Relaxed structures from a DFT study of the aqueous cleavage of the Si-O bond of Si(OSiH3)F2-OSiH3 (a cluster model of SiO2) by water (helped by ethylenediamine); 3 further explicit waters

They can include metastable forms and fragments. Learned potentials proposed many of the starting structures.

The reactants' complex (2 C, 2 F, 22 H, 2 N, 6 O and 3 Si atoms, singlet), relaxed in B3LYP-D4 in a continuum of water:
37
pbc="F F F"
F 0.642 1.505 -2.102
Si 1.423 0.212 -2.624
F 2.15 0.782 -3.938
O 2.592 -0.22 -1.626
Si 3.223 -1.331 -0.569
O 0.439 -0.933 -3.141
Si -0.587 -2.196 -2.822
O 0.054 -0.61 -0.227
N -1.237 2.596 0.225
C -0.688 2.993 1.532
C -0.109 1.822 2.315
N 0.999 1.168 1.599
O -0.044 -2.822 1.312
O -2.502 -1.671 2.157
O -2.6 0.278 0.146
H 2.992 -0.875 0.816
H 2.594 -2.649 -0.8
H 4.676 -1.405 -0.84
H -1.84 -1.689 -2.226
H 0.067 -3.173 -1.927
H -0.875 -2.827 -4.13
H 1.476 0.514 2.223
H -0.482 2.368 -0.425
H -1.735 3.384 -0.192
H -0.903 -0.395 -0.237
H -1.503 3.432 2.128
H 0.09 3.774 1.425
H -0.893 1.067 2.493
H 0.206 2.204 3.303
H 1.704 1.858 1.327
H -0.147 -3.591 0.732
H -1.678 -2.147 1.914
H 0.054 -2.047 0.694
H -3.24 0.309 -0.58
H -2.584 -0.974 1.471
H -2.171 1.203 0.194
H 0.436 0.087 0.4

The products' complex (2 C, 2 F, 22 H, 2 N, 6 O and 3 Si atoms, singlet), relaxed in B3LYP-D4 in a continuum of water:
37
pbc="F F F"
F -1.754 -1.72 1.697
Si -2.11 -1.236 0.078
F -2.514 -0.777 -1.548
O -2.153 0.366 0.569
Si -2.806 1.718 -0.112
O 1.134 1.247 -1.881
Si 0.865 2.6 -2.716
O -0.616 -1.805 -0.396
N 1.649 -1.8 1.158
C 2.545 -0.652 0.851
C 2.028 0.676 1.375
N 0.812 1.168 0.678
O -3.476 -2.197 0.159
O 0.495 -1.123 -2.745
O 0.184 -1.539 3.578
H -2.752 2.784 0.919
H -4.219 1.498 -0.505
H -2.03 2.168 -1.291
H 0.488 3.745 -1.829
H 2.064 3.053 -3.491
H -0.239 2.457 -3.715
H 0.603 2.124 0.986
H -0.322 -1.589 -1.321
H 2.135 -2.688 0.995
H 0.779 -1.808 0.557
H 2.697 -0.624 -0.237
H 3.513 -0.848 1.33
H 1.821 0.621 2.453
H 2.815 1.425 1.217
H 0.943 1.199 -0.428
H -0.03 0.615 0.892
H 1.321 -1.789 2.15
H -3.993 -2.185 -0.659
H 0.742 -0.181 -2.464
H -0.117 -1.018 -3.487
H 0.104 -2.285 4.192
H -0.604 -1.601 2.995

An intermediate (2 C, 2 F, 22 H, 2 N, 6 O and 3 Si atoms, singlet), relaxed in B3LYP-D4 in a continuum of water:
37
pbc="F F F"
F -0.518 -3.146 -0.22
Si 0.222 -1.76 0.487
F 1.005 -0.324 1.21
O 1.283 -1.678 -0.792
Si 2.759 -1.029 -1.09
O 0.659 -2.65 1.819
Si 1.424 -2.317 3.237
O -1.225 -0.959 0.432
N -1.779 1.439 1.563
C -1.66 2.646 0.733
C -0.222 3.12 0.612
N 0.655 2.118 -0.056
O -1.21 -3.104 -2.863
O -2.1 -0.536 -2.133
O -0.233 1.372 -2.602
H 3.244 -1.599 -2.37
H 2.699 0.447 -1.227
H 3.721 -1.37 -0.012
H 1.45 -3.58 4.015
H 0.697 -1.291 4.024
H 2.82 -1.868 3.017
H 0.297 1.86 -1.012
H -2.768 1.23 1.717
H -1.383 1.608 2.492
H -1.306 -0.053 0.872
H -2.24 3.494 1.138
H -2.065 2.424 -0.267
H -0.184 4.042 0.017
H 0.209 3.329 1.602
H 1.603 2.492 -0.179
H 0.748 1.242 0.495
H -0.403 -3.107 -3.4
H -0.896 -3.196 -1.937
H -1.87 -0.683 -1.183
H -1.838 -1.384 -2.555
H -0.656 2.093 -3.091
H -0.94 0.679 -2.493

An intermediate (2 C, 2 F, 22 H, 2 N, 6 O and 3 Si atoms, singlet), relaxed in B3LYP-D4 in a continuum of water:
37
pbc="F F F"
F -0.519 1.4 -2.628
Si 0.473 1.97 -1.459
F -0.323 3.463 -1.524
O 0.147 1.768 0.144
Si -0.691 2.625 1.277
O 1.912 2.627 -1.908
Si 3.423 2.097 -2.306
O 0.702 -0.823 2.87
N -1.751 -1.928 2.468
C -2.528 -1.253 1.416
C -1.746 -1.146 0.11
N -1.414 -2.423 -0.54
O 2.194 -0.856 0.636
O 1.224 0.263 -1.484
O 0.097 -1.743 -2.642
H -0.574 1.882 2.553
H -2.123 2.732 0.908
H -0.121 3.982 1.457
H 3.387 1.234 -3.51
H 4.232 3.304 -2.597
H 4.044 1.356 -1.182
H 0.531 0.089 3.15
H 1.638 -0.817 1.464
H -0.219 -1.226 2.719
H -2.265 -1.905 3.351
H -3.495 -1.757 1.228
H -2.757 -0.232 1.764
H -2.333 -0.544 -0.602
H -0.808 -0.604 0.288
H -2.261 -2.965 -0.733
H -0.828 -3.003 0.064
H 3.051 -0.475 0.88
H 1.588 -0.127 -0.62
H 0.754 -0.492 -1.988
H -1.634 -2.92 2.247
H -0.481 -1.492 -3.379
H -0.528 -2.063 -1.896

An intermediate (2 C, 2 F, 22 H, 2 N, 6 O and 3 Si atoms, singlet), relaxed in B3LYP-D4 in a continuum of water:
37
pbc="F F F"
F -0.201 -2.85 -1.934
Si 0.406 -1.843 -0.704
F 1.212 -0.867 0.778
O 1.976 -2.077 -1.218
Si 3.447 -1.64 -0.635
O -0.176 -2.859 0.486
Si -0.114 -2.816 2.128
O -0.404 -0.509 -1.106
N -1.389 0.982 0.822
C -0.893 2.376 0.731
C 0.529 2.545 1.235
N 1.525 1.759 0.457
O -4.038 0.626 -0.186
O -2.739 -0.581 -2.249
O 0.832 1.493 -2.264
H 3.623 -0.168 -0.57
H 3.734 -2.232 0.694
H 4.448 -2.171 -1.596
H -0.728 -1.588 2.694
H 1.261 -2.977 2.659
H -0.917 -3.976 2.597
H 1.404 1.875 -0.577
H -2.408 0.943 0.603
H -1.251 0.584 1.758
H -0.923 0.335 0.08
H -1.544 3.023 1.333
H -0.978 2.686 -0.32
H 0.799 3.607 1.159
H 0.614 2.241 2.288
H 2.479 2.042 0.702
H 1.444 0.725 0.639
H -3.653 0.179 -0.986
H -4.468 1.426 -0.526
H -1.811 -0.619 -1.84
H -2.994 -1.504 -2.395
H 0.365 0.677 -1.897
H 1.531 1.152 -2.84
